Relaxed structures from a DFT study of these cases:
- Si in place of one Ti atom in the top plane of the Ti(0001) surface
- Si in place of one Ti atom 2.2 Å below the Ti(0001) surface
- Si in place of one Ti atom 4.5 Å below the Ti(0001) surface

They can include metastable forms, forms that only their symmetry keeps from distorting, and reference structures, such as a clean host or a free molecule. Many lattices were held, and may come from another functional. Learned potentials proposed many of the starting structures, and made any amorphous part.

A slab (1 Si and 41 Ti atoms), relaxed in rev-vdW-DF2 with the first 14 atoms held:
42
Lattice="7.7096 0 0 -3.8548 6.6767 0 0 0 25" pbc="T T F"
Ti 6.058 0.318 5.5
Ti 1.101 1.272 5.5
Ti 3.855 2.225 5.5
Ti -1.101 3.179 5.5
Ti 1.652 4.133 5.5
Ti 4.405 5.087 5.5
Ti -0.551 6.041 5.5
Ti 4.406 0.636 7.805
Ti -0.551 1.59 7.805
Ti 2.203 2.543 7.805
Ti 4.956 3.497 7.805
Ti 0 4.451 7.805
Ti 2.753 5.405 7.805
Ti -2.203 6.359 7.805
Ti 6.06 0.315 10.149
Ti 1.102 1.276 10.142
Ti 3.858 2.222 10.143
Ti -1.102 3.18 10.13
Ti 1.653 4.137 10.148
Ti 4.401 5.087 10.149
Ti -0.556 6.04 10.142
Ti 4.404 0.616 12.423
Ti -0.556 1.607 12.426
Ti 2.219 2.553 12.422
Ti 4.972 3.493 12.427
Ti -0.013 4.439 12.427
Ti -2.221 6.369 12.423
Ti 2.753 5.406 12.467
Ti 6.096 0.279 14.782
Ti 1.111 1.318 14.761
Ti 3.885 2.194 14.761
Ti -1.103 3.18 14.818
Ti 1.663 4.192 14.783
Ti 4.347 5.073 14.783
Ti -0.6 6.029 14.762
Ti 4.478 0.551 16.897
Ti -0.549 1.475 16.933
Ti 2.236 2.655 16.896
Ti 4.849 3.554 16.932
Ti 0.095 4.516 16.933
Ti -2.32 6.339 16.9
Si 2.75 5.408 17.06

A slab (1 Si and 41 Ti atoms), relaxed in rev-vdW-DF2 with the first 14 atoms held:
42
Lattice="7.7096 0 0 -3.8548 6.6767 0 0 0 25" pbc="T T F"
Ti 6.058 0.318 5.5
Ti 1.101 1.272 5.5
Ti 3.855 2.225 5.5
Ti -1.101 3.179 5.5
Ti 1.652 4.133 5.5
Ti 4.405 5.087 5.5
Ti -0.551 6.041 5.5
Ti 4.406 0.636 7.805
Ti -0.551 1.59 7.805
Ti 2.203 2.543 7.805
Ti 4.956 3.497 7.805
Ti 0 4.451 7.805
Ti 2.753 5.405 7.805
Ti -2.203 6.359 7.805
Ti 3.844 2.212 10.135
Ti 1.652 4.152 10.135
Ti 4.426 5.081 10.134
Ti -0.548 6.041 10.13
Ti 6.053 0.343 10.163
Ti 1.087 1.253 10.163
Ti -1.073 3.173 10.162
Ti 2.178 2.601 12.396
Ti 4.925 3.441 12.395
Ti 0.01 4.525 12.45
Ti 2.824 5.402 12.396
Ti -2.136 6.315 12.45
Ti 4.342 0.602 12.451
Ti -0.546 1.589 12.455
Ti 5.987 0.248 14.746
Ti 1.204 1.236 14.745
Ti -1.116 3.277 14.745
Si -0.546 6.038 14.676
Ti 3.849 2.163 14.773
Ti 1.61 4.171 14.772
Ti 4.469 5.103 14.773
Ti -0.545 1.585 16.777
Ti 4.332 0.527 16.874
Ti 2.18 2.594 16.931
Ti 4.93 3.44 16.933
Ti -0.047 4.568 16.875
Ti 2.82 5.398 16.932
Ti -2.069 6.339 16.874

A slab (1 Si and 41 Ti atoms), relaxed in rev-vdW-DF2 with the first 14 atoms held:
42
Lattice="7.7096 0 0 -3.8548 6.6767 0 0 0 25" pbc="T T F"
Ti 6.058 0.318 5.5
Ti 1.101 1.272 5.5
Ti 3.855 2.225 5.5
Ti -1.101 3.179 5.5
Ti 1.652 4.133 5.5
Ti 4.405 5.087 5.5
Ti -0.551 6.041 5.5
Ti 4.406 0.636 7.805
Ti -0.551 1.59 7.805
Ti 2.203 2.543 7.805
Ti 4.956 3.497 7.805
Ti 0 4.451 7.805
Ti 2.753 5.405 7.805
Ti -2.203 6.359 7.805
Ti 3.782 2.225 10.129
Ti 1.689 4.197 10.128
Ti 4.444 5.024 10.129
Ti -0.55 6.041 10.116
Ti 6.134 0.358 10.172
Ti 1.03 1.317 10.172
Ti -1.104 3.093 10.173
Ti 4.427 0.649 12.361
Si -0.549 1.589 12.436
Ti 2.099 2.569 12.424
Ti 4.987 3.393 12.424
Ti 0.002 4.427 12.361
Ti 2.83 5.482 12.423
Ti -2.223 6.369 12.361
Ti 5.986 0.52 14.697
Ti 0.964 1.104 14.698
Ti 3.721 2.181 14.711
Ti -0.887 3.14 14.698
Ti 1.683 4.271 14.711
Ti 4.513 4.991 14.711
Ti -0.549 6.039 14.727
Ti 2.06 2.558 16.764
Ti 5.018 3.363 16.765
Ti 2.842 5.521 16.764
Ti 4.398 0.65 16.905
Ti 0.02 4.449 16.906
Ti -2.21 6.34 16.907
Ti -0.548 1.587 17.026
